Relaxed surfaces of Sc2GeN (P63/mmc)

Miller indices refer to the conventional cell with roughly a = 3.2 Å, c = 13.7 Å. A slab's termination, or an adsorbate's site, needn't be the most stable one. Unless it was free, the lattice is the bulk crystal's, which may come from another functional.

A (10-10) slab with H added as an adsorbate (Ge12HN12Sc24), relaxed in RPBE with the first 32 atoms held:
49
Lattice="6.5356 0 0 0 13.7524 0 0 0 24.3333" pbc="T T F"
Ge 1.634 3.438 6.513
Ge 4.902 3.438 6.513
Sc 0 1.194 7.227
Sc 3.268 1.194 7.227
Sc 0 5.682 7.227
Sc 3.268 5.682 7.227
N 1.634 0.047 8.097
N 4.902 0.047 8.097
N 1.634 6.829 8.097
N 4.902 6.829 8.097
Ge 0 3.438 8.948
Ge 3.268 3.438 8.948
Sc 0 8.085 9.02
Sc 3.268 8.085 9.02
Sc 0 12.543 9.02
Sc 3.268 12.543 9.02
Ge 1.634 10.314 9.81
Ge 4.902 10.314 9.81
Sc 1.634 1.258 10.013
Sc 4.902 1.258 10.013
Sc 1.634 5.618 10.013
Sc 4.902 5.618 10.013
N 0 0 10.917
N 3.268 0 10.917
N 0 6.876 10.917
N 3.268 6.876 10.917
Sc 1.634 8.135 11.821
Sc 4.902 8.135 11.821
Sc 1.634 12.494 11.821
Sc 4.902 12.494 11.821
Ge 1.634 3.438 12.024
Ge 4.902 3.438 12.024
Sc 3.269 1.213 12.81
Sc 6.534 1.213 12.81
Sc 0.015 5.678 12.817
Sc 3.253 5.678 12.817
Ge 0.04 10.293 12.944
Ge 3.228 10.293 12.944
N 4.902 6.904 13.599
N 1.634 6.883 13.742
N 1.634 13.73 13.724
N 4.902 13.735 13.731
Sc 0.004 12.578 14.597
Sc 3.264 12.578 14.597
Sc 3.375 7.981 14.761
Sc 6.428 7.981 14.761
Ge 4.902 10.366 15.176
Ge 1.634 10.298 15.308
H 4.902 7.507 16.09

A (10-10) slab with H added as an adsorbate (Ge12HN12Sc24), relaxed in RPBE with the first 32 atoms held:
49
Lattice="6.5356 0 0 0 13.7524 0 0 0 24.3333" pbc="T T F"
Ge 1.634 3.438 6.513
Ge 4.902 3.438 6.513
Sc 0 1.194 7.227
Sc 3.268 1.194 7.227
Sc 0 5.682 7.227
Sc 3.268 5.682 7.227
N 1.634 0.047 8.097
N 4.902 0.047 8.097
N 1.634 6.829 8.097
N 4.902 6.829 8.097
Ge 0 3.438 8.948
Ge 3.268 3.438 8.948
Sc 0 8.085 9.02
Sc 3.268 8.085 9.02
Sc 0 12.543 9.02
Sc 3.268 12.543 9.02
Ge 1.634 10.314 9.81
Ge 4.902 10.314 9.81
Sc 1.634 1.258 10.013
Sc 4.902 1.258 10.013
Sc 1.634 5.618 10.013
Sc 4.902 5.618 10.013
N 0 0 10.917
N 3.268 0 10.917
N 0 6.876 10.917
N 3.268 6.876 10.917
Sc 1.634 8.135 11.821
Sc 4.902 8.135 11.821
Sc 1.634 12.494 11.821
Sc 4.902 12.494 11.821
Ge 1.634 3.438 12.024
Ge 4.902 3.438 12.024
Sc 0 1.208 12.816
Sc 3.268 1.213 12.809
Sc 0 5.669 12.824
Sc 3.268 5.667 12.807
Ge 0 10.295 12.922
Ge 3.268 10.307 12.94
N 1.653 6.918 13.683
N 4.882 6.918 13.683
N 1.631 13.721 13.726
N 4.904 13.721 13.726
Sc 0 12.557 14.599
Sc 3.268 12.586 14.603
Sc 3.268 8.003 14.664
Sc 0 7.948 14.78
Ge 1.669 10.315 15.261
Ge 4.866 10.315 15.261
H 0 7.079 16.457

A (10-10) slab with OH added as an adsorbate (Ge12HN12OSc24), relaxed in RPBE with the first 32 atoms held:
50
Lattice="6.5356 0 0 0 13.7524 0 0 0 24.3333" pbc="T T F"
Ge 1.634 3.438 6.513
Ge 4.902 3.438 6.513
Sc 0 1.194 7.227
Sc 3.268 1.194 7.227
Sc 0 5.682 7.227
Sc 3.268 5.682 7.227
N 1.634 0.047 8.097
N 4.902 0.047 8.097
N 1.634 6.829 8.097
N 4.902 6.829 8.097
Ge 0 3.438 8.948
Ge 3.268 3.438 8.948
Sc 0 8.085 9.02
Sc 3.268 8.085 9.02
Sc 0 12.543 9.02
Sc 3.268 12.543 9.02
Ge 1.634 10.314 9.81
Ge 4.902 10.314 9.81
Sc 1.634 1.258 10.013
Sc 4.902 1.258 10.013
Sc 1.634 5.618 10.013
Sc 4.902 5.618 10.013
N 0 0 10.917
N 3.268 0 10.917
N 0 6.876 10.917
N 3.268 6.876 10.917
Sc 1.634 8.135 11.821
Sc 4.902 8.135 11.821
Sc 1.634 12.494 11.821
Sc 4.902 12.494 11.821
Ge 1.634 3.438 12.024
Ge 4.902 3.438 12.024
Sc 3.269 1.214 12.809
Sc 6.534 1.214 12.809
Sc 0.017 5.675 12.816
Sc 3.252 5.675 12.816
Ge 0.078 10.29 12.947
Ge 3.192 10.29 12.946
N 4.902 6.903 13.577
N 1.634 6.881 13.748
N 1.634 13.731 13.725
N 4.901 13.728 13.729
Sc 0.007 12.578 14.59
Sc 3.261 12.578 14.59
Sc 3.384 7.945 14.791
Sc 6.42 7.945 14.791
Ge 4.901 10.368 15.147
Ge 1.634 10.284 15.33
O 4.901 7.308 16.245
H 4.902 7.82 17.072

A (10-10) slab with OH added as an adsorbate (Ge12HN12OSc24), relaxed in RPBE with the first 32 atoms held:
50
Lattice="6.5356 0 0 0 13.7524 0 0 0 24.3333" pbc="T T F"
Ge 1.634 3.438 6.513
Ge 4.902 3.438 6.513
Sc 0 1.194 7.227
Sc 3.268 1.194 7.227
Sc 0 5.682 7.227
Sc 3.268 5.682 7.227
N 1.634 0.047 8.097
N 4.902 0.047 8.097
N 1.634 6.829 8.097
N 4.902 6.829 8.097
Ge 0 3.438 8.948
Ge 3.268 3.438 8.948
Sc 0 8.085 9.02
Sc 3.268 8.085 9.02
Sc 0 12.543 9.02
Sc 3.268 12.543 9.02
Ge 1.634 10.314 9.81
Ge 4.902 10.314 9.81
Sc 1.634 1.258 10.013
Sc 4.902 1.258 10.013
Sc 1.634 5.618 10.013
Sc 4.902 5.618 10.013
N 0 0 10.917
N 3.268 0 10.917
N 0 6.876 10.917
N 3.268 6.876 10.917
Sc 1.634 8.135 11.821
Sc 4.902 8.135 11.821
Sc 1.634 12.494 11.821
Sc 4.902 12.494 11.821
Ge 1.634 3.438 12.024
Ge 4.902 3.438 12.024
Sc 0 1.208 12.815
Sc 3.268 1.214 12.808
Sc 0 5.677 12.825
Sc 3.268 5.665 12.805
Ge 0 10.291 12.936
Ge 3.268 10.311 12.929
N 1.661 6.914 13.674
N 4.874 6.914 13.674
N 1.631 13.722 13.727
N 4.904 13.722 13.727
Sc 3.268 8.005 14.639
Sc 0 12.556 14.594
Sc 3.268 12.585 14.597
Sc 0 7.935 14.856
Ge 1.677 10.319 15.261
Ge 4.858 10.319 15.261
O 0 7.073 16.584
H 0.002 7.291 17.523
